Relaxed structures: amorphous B76H24 at 2.136 g/cm³

A learned potential made each cell by melting and quenching, and DFT then relaxed it at 0 K.

A cell of the glass, at a fixed density (B91H29), relaxed in r2SCAN+rVV10:
120
Lattice="9.2344 0 0 0 9.2344 0 0 0 9.2344" pbc="T T T"
B 0.955 6.38 0.023
H 7.174 5.186 0.085
H 8.204 2.423 0.332
B 0.661 0.125 0.469
H 3.941 1.856 0.53
B 9.145 7.73 0.62
B 2.286 0.096 0.713
H 2.225 4.246 0.746
B 2.117 5.407 0.936
B 5.944 2.718 0.982
B 6.39 0.963 1.183
B 4.9 7.637 1.183
B 3.281 8.08 1.159
B 7.525 2.269 1.258
B 4.552 1.77 1.518
B 3.456 6.446 1.525
B 6.391 7.126 1.5
H 6.284 5.821 1.655
B 0.563 5.915 1.747
H 4.511 4.392 1.783
H 9.04 5.007 1.763
B 9.056 9.006 1.876
B 5.099 0.153 2.013
B 1.266 0.712 2.007
H 7.036 4.573 2.143
B 7.893 0.924 2.229
H 1.22 1.864 2.235
B 4.99 3.363 2.189
B 5.117 6.259 2.23
B 6.745 3.462 2.363
B 9.042 7.431 2.445
B 2.62 9.094 2.409
B 2.23 5.812 2.63
B 7.414 7.899 2.606
B 8.164 2.581 2.826
B 3.843 0.82 2.867
H 9.204 3.137 2.857
B 6.616 0.128 2.982
B 2.643 7.445 3.029
B 3.837 2.517 3.078
B 1.126 8.529 3.137
H 2.779 3.044 3.158
H 7.918 5.194 3.267
B 1.009 6.714 3.287
H 2.715 4.867 3.431
B 5.083 0.025 3.723
B 7.783 1.306 3.882
B 5.254 2.992 3.967
B 5.055 6.119 3.958
B 7.044 2.833 4.102
B 7.924 7.284 4.202
B 4.369 1.477 4.359
H 0.812 4.064 4.368
B 7.936 5.489 4.392
B 3.521 5.32 4.462
B 3.509 6.962 4.454
B 6.111 1.303 4.552
B 4.899 7.862 4.596
H 1.878 1.946 4.656
B 0.147 6.403 4.722
B 0.912 8.874 4.74
B 6.399 6.979 4.851
B 8.873 0.774 5.018
B 4.934 4.248 5.015
B 6.343 5.354 5.131
B 0.142 4.599 5.189
B 7.564 3.962 5.273
B 1.344 1.177 5.358
H 3.787 1.428 5.384
H 2.62 3.392 5.411
B 8.552 8.315 5.357
B 3.358 4.253 5.704
B 2.758 5.983 5.974
B 6.21 0.506 6.092
B 3.829 7.603 6.087
B 0.736 7.659 6.135
B 5.618 8.055 6.137
H 3.319 8.832 6.138
B 2.021 8.889 6.056
B 1.055 5.947 6.153
B 7.926 0.366 6.379
B 0.007 1.701 6.449
B 8.8 3.312 6.374
B 6.087 4.604 6.573
B 6.371 6.395 6.62
B 4.609 3.838 6.773
B 0.755 4.429 6.83
B 1.618 1.027 7.04
H 1.699 3.776 6.989
B 8.605 8.158 7.116
B 7.359 3.672 7.154
H 4.611 2.763 7.277
B 3.387 4.896 7.332
B 6.776 1.154 7.465
H 2.677 1.661 7.503
B 5.109 7.235 7.536
B 1.175 8.566 7.506
H 6.813 2.463 7.616
B 3.568 6.53 7.634
B 7.688 6.739 7.638
B 4.975 5.431 7.748
B 5.465 9.228 7.675
H 4.353 0.339 7.912
B 0.125 5.661 7.939
B 8.859 3.975 7.977
B 8.229 0.349 8.06
B 0.468 1.054 8.205
H 2.805 4.343 8.177
B 7.718 5.136 8.275
B 1.97 1.621 8.698
H 0.048 3.287 8.829
B 7.809 7.986 8.819
B 6.728 0.199 8.936
H 5.271 5.19 8.865
B 6.06 7.81 8.901
B 1.529 8.019 9.006
H 2.154 2.696 9.127
B 2.727 6.71 9.132
H 2.958 0.839 9.164
H 5.772 3.257 9.178

A cell of the glass, at a fixed density (B93H29), relaxed in r2SCAN+rVV10:
122
Lattice="9.2997 0 0 0 9.2997 0 0 0 9.2997" pbc="T T T"
B 4.543 0.444 0.092
B 6.464 6.786 0.224
H 2.203 1.167 0.343
B 5.571 3.397 0.295
B 7.272 2.709 0.446
H 0.67 1.788 0.603
B 1.263 4.915 0.696
B 1.06 6.612 0.675
B 3.227 1.333 0.832
H 1.911 8.848 0.767
B 6.856 8.373 0.944
B 8.394 8.98 0.944
B 7.254 1.035 1.141
B 7.475 5.678 1.136
B 2.677 5.882 1.063
B 5.751 0.192 1.495
B 3.515 2.932 1.524
B 9.122 5.57 1.461
B 6.632 3.773 1.583
B 4.056 0.068 1.714
B 2.48 4.305 1.82
H 3.75 8.236 1.85
H 6.704 5.023 1.893
B 5.029 3.766 2.038
H 0.374 3.09 2.076
B 7.531 2.409 2.182
B 0.706 4.19 2.188
B 0.446 7.002 2.338
H 4.831 4.888 2.365
B 3.334 1.416 2.55
B 8.072 6.561 2.473
B 8.574 8.283 2.524
B 6.564 1.152 2.71
B 2.896 5.829 2.749
H 0.581 1.072 2.813
H 2.427 8.364 2.8
H 8.466 2.465 2.857
B 4.883 0.895 3.087
B 4.299 2.676 3.08
B 6.059 2.767 3.11
H 2.399 1.283 3.236
B 0.04 5.469 3.244
H 3.881 6.253 3.231
B 1.453 8.044 3.358
B 0.305 0.149 3.492
B 1.841 4.695 3.488
H 6.052 7.619 3.484
B 1.36 6.379 3.706
B 7.208 7.459 3.704
H 7.094 0.656 3.833
H 7 4.925 3.949
H 3.791 3.285 3.956
B 7.769 5.808 3.964
B 7.99 9.051 3.997
H 4.861 0.281 4.107
H 6.334 3.167 4.183
H 8.317 3.123 4.361
H 5.141 4.765 4.442
H 4.495 7.271 4.585
B 1.354 9.004 4.784
H 2.306 0.382 4.951
B 9.249 5.851 5.022
B 9.12 0.346 5.138
H 1.855 2.861 5.121
B 2 4.273 5.144
H 3.822 2.033 5.237
B 1.365 7.212 5.228
B 7.54 6.748 5.37
H 6.704 2.055 5.48
B 8.595 3.123 5.498
H 6.085 0.299 5.61
B 4.987 5.077 5.557
B 4.43 6.819 5.679
B 8.017 8.445 5.798
H 3.744 9.148 5.983
B 9.174 1.655 6.087
B 1.02 3.034 6.073
B 0.024 4.537 6.07
B 3.21 5.086 6.11
B 4.47 2.183 6.213
B 6.112 6.279 6.17
B 2.706 6.858 6.221
B 0.558 8.437 6.168
B 5.993 1.445 6.311
B 8.968 7.046 6.29
B 3.786 8.174 6.64
B 7.626 2.279 6.682
B 4.515 3.872 6.724
B 6.461 8.967 6.721
B 7.717 3.992 6.782
B 6.14 4.682 6.882
H 3.633 1.534 6.986
B 5.401 7.642 7.134
B 1.104 1.627 7.305
H 1.919 0.636 7.425
B 3.668 2.611 7.711
B 2.512 5.915 7.676
B 1.21 8.791 7.665
B 7.765 9.083 7.722
B 6.691 1.106 7.764
B 8.698 1.393 7.785
B 1.861 3.052 7.773
B 3.265 4.338 7.777
B 2.598 7.767 7.801
B 8.783 4.81 7.859
B 6.125 6.078 7.892
B 8.976 6.555 7.911
B 1.016 5.503 8.314
B 5.136 4.53 8.37
B 4.213 8.348 8.37
B 8.348 3.169 8.531
B 0.717 3.915 8.711
B 7.684 5.998 8.76
B 4.966 6.819 8.847
B 9.157 9.044 8.759
B 0.557 2.288 8.85
B 7.873 7.833 8.924
B 3.72 5.445 8.96
B 3.336 6.97 9.133
B 5.995 1.566 9.232
B 4.314 2.21 9.2
B 1.42 8.162 9.264

A cell of the glass, at a fixed density (B91H29), relaxed in r2SCAN+rVV10:
120
Lattice="9.2344 0 0 0 9.2344 0 0 0 9.2344" pbc="T T T"
B 7.495 0.069 0.066
B 5.842 0.458 0.223
B 1.235 7.754 0.186
B 4.48 4.409 0.299
B 2.679 6.839 0.334
B 2.779 5.151 0.517
B 0.547 2.222 0.66
B 0.847 3.972 0.722
B 5.962 5.183 0.655
B 8.494 6.498 0.7
B 8.334 1.467 0.794
B 4.215 2.786 1.038
B 4.099 7.768 0.98
B 0.982 9.229 1.012
B 8.804 4.906 1.142
B 7.291 7.919 1.141
B 4.45 0.59 1.16
B 2.078 1.581 1.318
B 5.569 1.847 1.273
B 7.045 2.565 1.387
B 5.635 6.857 1.36
B 7.251 4.296 1.473
B 8.562 9.201 1.513
B 2.102 7.884 1.756
B 3.701 4.378 1.869
B 1.241 2.881 2.097
B 2.01 4.403 2.099
B 2.946 2.897 2.343
B 3.668 8.888 2.309
B 2.06 0.246 2.366
B 6.25 5.527 2.427
B 9.051 6.045 2.472
B 8.453 7.706 2.504
B 7.968 1.376 2.573
B 7.771 3.178 2.735
B 6.598 7.391 2.669
B 6.323 2.018 2.84
B 4.644 7.515 2.937
B 1.223 7.137 2.969
B 4.576 5.276 3.052
B 0.068 2.438 3.254
B 1.242 5.398 3.259
B 7.534 6.076 3.411
B 3.542 2.391 3.8
B 4.475 9.12 3.79
B 1.278 0.251 3.865
B 2.989 0.797 3.989
B 8.894 0.947 4.001
B 6.081 4.888 4.036
B 6.024 8.386 4.02
B 9.02 8.453 3.996
B 6.478 0.833 4.077
B 5.296 2.285 4.09
B 3.779 6.446 4.131
B 6.683 3.372 4.168
B 8.418 3.602 4.207
B 8.915 5.129 4.176
B 7.517 7.657 4.152
B 2.13 6.489 4.315
H 2.907 3.006 4.743
B 1.219 7.92 4.691
B 4.563 5.044 4.781
B 4.627 7.808 4.844
B 9.177 2.297 5.048
B 4.126 3.423 5.018
B 1.225 5.183 5.022
B 7.566 6.26 5.099
B 2.085 0.11 5.344
B 7.873 1.2 5.425
B 6.293 1.953 5.413
B 3.778 9.201 5.355
H 1.703 4.233 5.529
B 7.689 2.941 5.61
B 6.095 7.395 5.648
B 8.947 7.544 5.605
H 0.897 2.399 5.713
B 6.032 5.595 5.698
B 4.524 6.436 5.725
B 9.02 5.8 5.853
B 1.252 6.698 5.853
H 2.924 8.421 5.858
H 4.322 3.119 6.142
H 4.33 0.634 6.156
H 1.581 0.619 6.271
H 7.936 0.547 6.399
H 5.791 1.841 6.476
H 8.639 8.203 6.514
H 7.65 3.519 6.628
H 3.766 6.548 6.588
H 6.396 8.095 6.552
H 2.56 2.51 6.724
H 6.24 4.941 6.664
H 8.742 5.254 6.855
H 1.837 6.861 6.999
H 3.688 5.064 7.289
H 9.195 2.95 7.671
H 0.251 9.191 7.701
H 1.124 5.197 7.82
H 5.065 2.621 7.888
B 2.54 2.848 7.851
H 4.68 6.98 8.046
H 5.305 0.265 8.144
H 6.97 2.269 8.132
B 2.222 7.725 8.073
B 3.368 4.433 8.219
H 7.732 4.543 8.165
H 6.609 7.065 8.155
H 7.81 8.88 8.248
B 1.235 9.098 8.342
B 0.861 2.95 8.43
B 1.71 4.407 8.46
B 3.83 7.679 8.456
B 4.167 2.97 8.567
B 1.698 1.415 8.864
B 4.319 9.221 8.88
B 3.32 1.602 9.216
B 6.889 1.73 9.175
B 7.589 5.074 9.204
B 6.816 6.619 9.219
H 0.16 6.985 9.154

A cell of the glass, at a fixed density (B91H29), relaxed in r2SCAN+rVV10:
120
Lattice="9.2344 0 0 0 9.2344 0 0 0 9.2344" pbc="T T T"
B 5.173 3.021 0.245
B 3.947 4.286 0.305
H 3.439 1.05 0.436
H 2.082 3.364 0.402
B 1.117 5.427 0.606
H 7.426 1.986 0.847
B 9.019 6.435 0.814
B 4.725 5.737 0.984
B 7.573 5.661 0.961
B 3.554 7.275 0.976
B 5.247 7.446 1.04
H 0.176 2.321 1.102
B 6.714 2.875 1.06
B 0.703 9.121 1.113
B 8.168 0.029 1.15
B 2.72 5.746 1.345
H 2.893 2.386 1.549
B 3.877 3.011 1.546
B 7.66 4.129 1.506
H 8.963 3.71 1.558
B 0.008 1.33 1.735
B 6.261 6.187 1.742
B 8.982 7.799 1.705
B 5.375 2.265 1.848
B 9.106 4.992 1.828
H 5.323 1.093 1.897
B 3.816 4.599 2.092
B 2.556 7.189 2.409
B 4.231 8.057 2.534
B 1.238 8.171 2.497
B 1.386 0.677 2.554
H 2.446 1.176 2.615
B 6.127 7.648 2.595
B 7.607 8.398 2.6
H 3.993 9.207 2.631
B 7.83 0.862 2.686
B 6.43 3.487 2.695
B 5.348 4.96 2.686
H 6.895 1.471 2.989
B 4.737 3.369 2.985
B 2.606 5.602 3.125
B 0.562 5.24 3.333
B 9.072 7.667 3.407
B 0.051 1.308 3.47
B 6.198 6.159 3.466
H 7.115 3.3 3.653
H 2.174 3.279 3.845
B 0.809 9.041 3.949
H 4.32 3.053 4.03
B 3.443 7.076 3.998
B 5.191 7.452 4.03
B 8.304 9.131 4.035
H 0.092 2.319 4.069
B 4.685 5.786 4.146
B 1.923 4.395 4.155
H 5.397 1.275 4.435
B 8.892 6.249 4.436
H 3.342 1.315 4.599
B 7.271 5.802 4.618
B 0.433 4.743 4.936
B 3.193 5.453 4.874
H 8.95 3.876 5.284
H 6.607 4.036 5.289
B 5.779 0.769 5.426
B 2.872 7.984 5.41
B 5.776 8.23 5.431
B 1.482 9.038 5.43
B 7.303 9.07 5.357
B 3.003 0.731 5.563
H 7.916 2.208 5.606
H 4.402 3.713 5.748
B 4.647 4.873 5.732
H 0.895 2.172 5.806
B 1.867 5.008 5.883
B 0.522 6.18 5.917
B 6.436 5.049 5.968
B 8.052 6.336 5.963
B 7.324 1.337 6.135
B 4.307 8.606 6.185
B 1.456 1.263 6.301
B 1.436 7.569 6.308
B 7.199 7.725 6.357
H 6.902 4.098 6.685
B 3.331 5.604 6.673
B 5.837 1.76 6.896
B 4.353 0.895 6.961
H 5.541 2.9 6.97
H 8.692 3.079 6.971
B 3.03 7.261 7.117
B 0.612 9.066 7.133
B 8.116 9.117 7.082
B 2.885 1.713 7.176
H 3.007 3.069 7.23
B 5.098 5.743 7.202
B 5.631 7.419 7.167
B 2.345 4.294 7.369
B 8.832 5.556 7.394
B 7.242 4.98 7.716
B 7.261 1.296 7.831
B 8.545 3.868 7.812
B 4.318 8.649 7.902
B 1.477 1.208 8.009
B 1.492 7.588 7.978
B 7.177 7.766 8.071
B 0.856 4.635 8.195
B 5.687 0.821 8.387
H 7.933 2.1 8.355
B 0.507 6.419 8.542
H 0.891 2.063 8.556
B 8.008 6.472 8.639
B 3.013 0.621 8.67
B 5.315 4.815 8.668
H 0.082 3.619 8.781
B 2.975 8.044 8.787
H 5.01 1.878 8.916
B 5.723 8.299 8.871
B 1.485 8.994 8.895
B 7.214 0.017 8.968
B 2.273 4.421 9.1
B 6.948 4.196 9.17

A cell of the glass, at a fixed density (B93H29), relaxed in r2SCAN+rVV10:
122
Lattice="9.2997 0 0 0 9.2997 0 0 0 9.2997" pbc="T T T"
B 4.757 2.281 0.052
B 7.451 3.683 0.056
B 6.449 7.493 0.225
B 5.827 5.829 0.393
B 2.108 2.77 0.454
B 0.798 3.846 0.455
B 6.331 9.132 0.473
B 4.872 0.596 0.622
B 3.021 0.194 0.661
B 2.483 4.647 0.778
B 4.004 5.674 0.77
H 3.819 7.038 0.776
B 9.226 6.642 0.962
H 2.873 8.384 0.975
B 7.542 6.589 1.123
B 9.117 0.94 1.214
B 3.583 3.032 1.283
B 7.441 0.734 1.425
B 6.854 4.992 1.391
B 0.836 5.304 1.404
B 0.757 2.358 1.499
B 0.503 8.376 1.485
B 5.105 1.976 1.682
H 2.672 0.742 1.896
H 4.662 0.716 1.905
B 2.38 2.003 1.936
B 7.738 3.667 1.922
B 6.953 8.267 1.854
B 6.802 2.139 1.98
B 0.096 3.849 2.05
B 5.214 5.319 2.027
H 1.482 8.311 2.128
B 3.671 4.522 2.155
B 2.282 5.623 2.322
B 8.471 7.503 2.348
H 5.188 6.413 2.479
H 2.616 6.748 2.467
B 8.549 9.199 2.516
H 6.071 8.147 2.614
H 4.056 8.568 2.912
B 3.285 2.968 3.02
B 6.625 4.588 3.039
B 0.947 4.87 3.123
B 1.402 3.069 3.151
B 5.765 2.03 3.352
B 7.277 2.907 3.396
H 8.65 6.936 3.367
H 2.129 0.201 3.624
H 6.184 0.814 3.606
B 2.57 4.462 3.57
H 7.043 5.526 3.637
B 9.018 0.664 3.977
H 0.398 5.369 4.039
B 4.382 8.436 4.047
H 4.624 5.854 4.117
B 4.422 2.684 4.216
H 6.941 7.348 4.236
B 5.958 3.544 4.349
B 0.765 2.207 4.387
H 4.749 3.962 4.439
H 2.138 7.495 4.427
B 5.483 0.285 4.548
B 1.38 0.565 4.45
B 8.345 2.214 4.521
H 2.835 4.745 4.684
B 5.989 7.825 4.732
B 4.624 6.812 4.781
H 0.129 7.694 5.027
B 3.163 7.739 4.95
H 8.217 5.784 5.168
B 0.219 8.855 5.204
B 3.789 0.2 5.498
B 8.109 0.611 5.505
B 2.248 1.436 5.628
B 3.857 1.948 5.584
B 6.583 9.206 5.621
B 8.877 3.342 5.725
B 6.661 3.731 5.855
B 7.993 4.958 5.987
B 1.48 0.062 6.233
B 3.665 6.704 6.187
B 5.372 0.927 6.334
B 7.851 2.142 6.349
H 2.97 5.774 6.304
B 5.485 6.719 6.313
H 7.997 7.406 6.292
H 2.562 3.938 6.563
B 3.116 8.285 6.614
B 2.797 2.651 6.701
H 4.461 4.113 6.675
B 7.766 8.478 6.696
B 9.218 0.364 6.788
H 1.072 5.074 6.836
B 6.504 5.347 6.798
B 6.268 2.337 6.942
B 0.064 4.459 6.949
B 5.904 8.498 7.042
H 1.923 8.351 7.067
B 1.343 1.539 7.207
B 9.278 2.661 7.235
B 5.578 3.953 7.233
B 4.322 9.259 7.345
B 4.47 7.509 7.513
B 3.493 3.943 7.559
B 8.03 5.339 7.848
B 8.733 8.76 8.139
H 2.364 6.002 8.211
B 7.751 2.254 8.278
B 7.112 8.487 8.321
B 3.168 2.434 8.473
B 8.967 3.722 8.53
B 6.375 4.762 8.518
B 3.843 0.898 8.64
B 6.031 3.017 8.556
B 3.197 5.261 8.582
H 1.55 7.342 8.566
B 2.063 1.163 8.783
B 8.268 6.815 8.782
B 4.577 6.785 9.012
B 7.956 0.779 9.09
B 0.552 7.732 9.066
B 0.621 0.104 9.259

A cell of the glass, at a fixed density (B91H29), relaxed in r2SCAN+rVV10:
120
Lattice="9.2344 0 0 0 9.2344 0 0 0 9.2344" pbc="T T T"
B 5.365 0.463 0.008
B 9.139 1.402 0.029
H 5.266 8.503 0.046
B 6.967 4.455 0.204
B 4.134 5.889 0.234
B 0.744 9.147 0.311
B 0.844 2.807 0.469
H 6.302 6.768 0.484
B 5.834 5.735 0.836
H 3.342 0.02 0.928
B 3.859 1.361 0.87
B 6.641 1.312 0.998
H 8.326 7.4 1.088
B 2.908 4.99 1.25
H 2.062 7.269 1.157
B 8.669 2.402 1.331
B 3.619 3.25 1.33
B 2.283 0.459 1.394
B 8.207 0.727 1.421
B 2.23 2.199 1.4
B 7.241 3.238 1.362
H 0.251 5.599 1.353
B 8.96 8.281 1.543
B 1.155 4.887 1.606
B 1.461 8.161 1.615
B 5.159 0.926 1.841
B 7.099 4.909 1.896
B 4.302 6.01 1.871
H 3.934 7.267 2.022
H 6.658 7.452 2
B 0.816 2.874 2.194
H 7.91 5.666 2.283
B 6.137 2.168 2.466
B 3.79 4.443 2.675
B 5.501 5.103 2.685
B 4.848 3.227 2.82
B 8.841 1.691 2.946
B 2.25 5.326 2.856
B 1.798 1.562 3.02
B 6.549 3.689 2.951
B 6.194 7.671 3.039
B 8.47 9.18 2.964
B 4.522 7.52 3.142
B 0.568 8.11 3.097
B 2.064 9.014 3.051
B 1.023 4.188 3.212
H 2.203 6.432 3.192
B 5.235 9.147 3.184
B 7.356 2.2 3.707
H 0.453 7.134 3.75
B 0.653 0.469 3.819
H 0.042 4.629 3.845
B 5.523 6.289 3.841
B 3.5 8.598 3.897
B 7.172 8.726 3.906
B 2.432 4.161 4.138
B 2.629 2.384 4.221
B 4.02 3.439 4.382
B 6.305 0.808 4.507
H 7.89 6.398 4.608
B 6.975 3.713 4.708
B 6.941 7.104 4.665
B 4.599 0.524 4.774
B 3.851 7.045 4.792
H 2.927 6.34 4.892
B 0.798 4.261 5.034
H 7.886 4.405 5.004
B 3.816 1.925 5.225
H 2.214 4.756 5.196
B 7.154 2.095 5.329
B 5.399 4.338 5.251
B 0.702 0.693 5.468
H 0.486 5.3 5.534
B 5.398 6.261 5.452
B 3.584 8.618 5.612
B 7.202 8.624 5.581
B 0.651 2.751 5.838
B 5.436 1.554 5.94
B 2.091 1.749 5.936
H 0.823 7.306 5.994
B 8.545 1.709 6.133
B 4.502 3.149 6.152
B 6.235 3.143 6.24
H 5.34 5.245 6.215
B 5.288 8.942 6.312
B 8.512 0.026 6.447
B 2.24 0.09 6.371
B 4.513 7.382 6.414
B 6.245 7.491 6.425
B 0.786 8.387 6.491
H 2.422 5.194 6.859
H 8.191 5.216 7.082
B 1.672 2.792 7.298
H 3.968 6.917 7.333
H 6.757 7.114 7.427
B 8.986 2.741 7.467
B 5.352 0.816 7.577
B 3.568 3.038 7.571
B 7.114 2.997 7.637
B 2.496 1.3 7.676
B 2.326 4.333 7.671
H 5.507 5.085 7.67
B 8.24 1.176 7.8
B 8.357 4.363 7.893
B 1.697 8.763 7.946
B 9.138 8.603 7.952
H 8.472 7.71 8.345
B 6.678 1.427 8.445
B 4.029 1.504 8.372
B 0.766 3.875 8.375
H 2.495 8.014 8.385
B 5.274 4.691 8.743
H 1.575 6.31 8.779
H 3.811 6.884 8.946
B 3.502 4.332 8.964
H 8.12 4.964 9.047
B 1.708 5.169 9.049
B 4.529 3.019 9.107
B 1.595 1.345 9.206
B 6.237 2.959 9.162
